Relaxed structures: RaCoO6At

One point defect at a time was put into RaCoO6At: O vacancy; At interstitial; Cu interstitial. The perfect cell has 27 atoms. Its lattice was held, and the atoms relaxed.

RaCoO6At (P312), relaxed in r2SCAN:
{"group": "P312", "cell": {"a": 5.192, "c": 6.05}, "sites": [["At", "1f", "2/3", "1/3", 0.5], ["Co", "1d", "1/3", "2/3", 0.5], ["O", "6l", 0.0199, 0.3888, 0.682], ["Ra", "1a", 0, 0, 0]]}

A neutral O vacancy in RaCoO6At (P312), 27-atom cell, relaxed in r2SCAN:
26
Lattice="-2.596 -4.4964 6.0498 5.192 0 6.0498 -2.596 4.4964 6.0498" pbc="T T T"
O -1.029 -1.519 4.055
O -0.849 1.724 4.153
Ra -2.498 -4.459 6.123
Ra -0.056 -0.098 6.189
O 1.05 1.838 7.792
O -1.518 2.648 7.832
O 3.146 -0.078 7.898
O -1.658 -2.754 8.05
O 0.981 -1.783 8.072
O -1.925 -0.091 8.05
Co -0.005 2.822 8.873
Co -2.552 -1.482 9.121
Co 2.575 -1.472 9.088
At -2.662 1.5 9.086
At 2.665 1.523 9.061
At 0.003 -3.106 9.245
O 1.926 -0.048 10.143
O 1.462 2.884 10.05
O 1.801 -2.732 10.234
O -1.013 -1.562 10.191
O -3.213 -0.077 10.227
O -0.975 1.986 10.199
Ra -0.087 0 12.124
O -2.117 -0.151 13.915
O 1.138 -1.634 14.032
O 0.86 1.748 14.047

A neutral At interstitial in RaCoO6At (P312), 27-atom cell, spin-polarized, relaxed in r2SCAN:
{"group": "R32", "cell": {"a": 8.993, "c": 18.149}, "sites": [["At", "3a", 0, 0, 0], ["At", "3b", 0, 0, 0.5], ["At", "6c", 0, 0, 0.1814], ["Co", "9e", 0, 0.6698, 0.5], ["O", "18f", 0.0604, 0.8549, 0.4361], ["O", "18f", 0.0774, 0.8478, 0.7632], ["O", "18f", 0.1064, 0.8807, 0.1213], ["Ra", "9d", 0, 0.3736, 0]]}

A neutral At interstitial in RaCoO6At (P312), 27-atom cell, spin-polarized, relaxed in PBEsol:
{"group": "R32", "cell": {"a": 9.032, "c": 17.828}, "sites": [["At", "3a", 0, 0, 0], ["At", "3b", 0, 0, 0.5], ["At", "6c", 0, 0, 0.1823], ["Co", "9e", 0, 0.6695, 0.5], ["O", "18f", 0.0595, 0.851, 0.4344], ["O", "18f", 0.0827, 0.8456, 0.7637], ["O", "18f", 0.1043, 0.5603, 0.7869], ["Ra", "9d", 0, 0.3709, 0]]}

A neutral Cu interstitial in RaCoO6At (P312), 27-atom cell, spin-polarized, relaxed in r2SCAN:
{"group": "R32", "cell": {"a": 8.993, "c": 18.149}, "sites": [["At", "3b", 0, 0, 0.5], ["At", "6c", 0, 0, 0.167], ["Co", "9e", 0, 0.6667, 0.5], ["Cu", "3a", 0, 0, 0], ["O", "18f", 0.0753, 0.8631, 0.0997], ["O", "18f", 0.0812, 0.8635, 0.4401], ["O", "18f", 0.0817, 0.8618, 0.7727], ["Ra", "9d", 0, 0.3529, 0]]}

A neutral Cu interstitial in RaCoO6At (P312), 27-atom cell, spin-polarized, relaxed in PBEsol:
{"group": "R32", "cell": {"a": 9.032, "c": 17.828}, "sites": [["At", "3b", 0, 0, 0.5], ["At", "6c", 0, 0, 0.168], ["Co", "9e", 0, 0.6654, 0.5], ["Cu", "3a", 0, 0, 0], ["O", "18f", 0.0751, 0.8618, 0.0989], ["O", "18f", 0.0824, 0.8586, 0.4393], ["O", "18f", 0.0845, 0.8602, 0.7721], ["Ra", "9d", 0, 0.3506, 0]]}
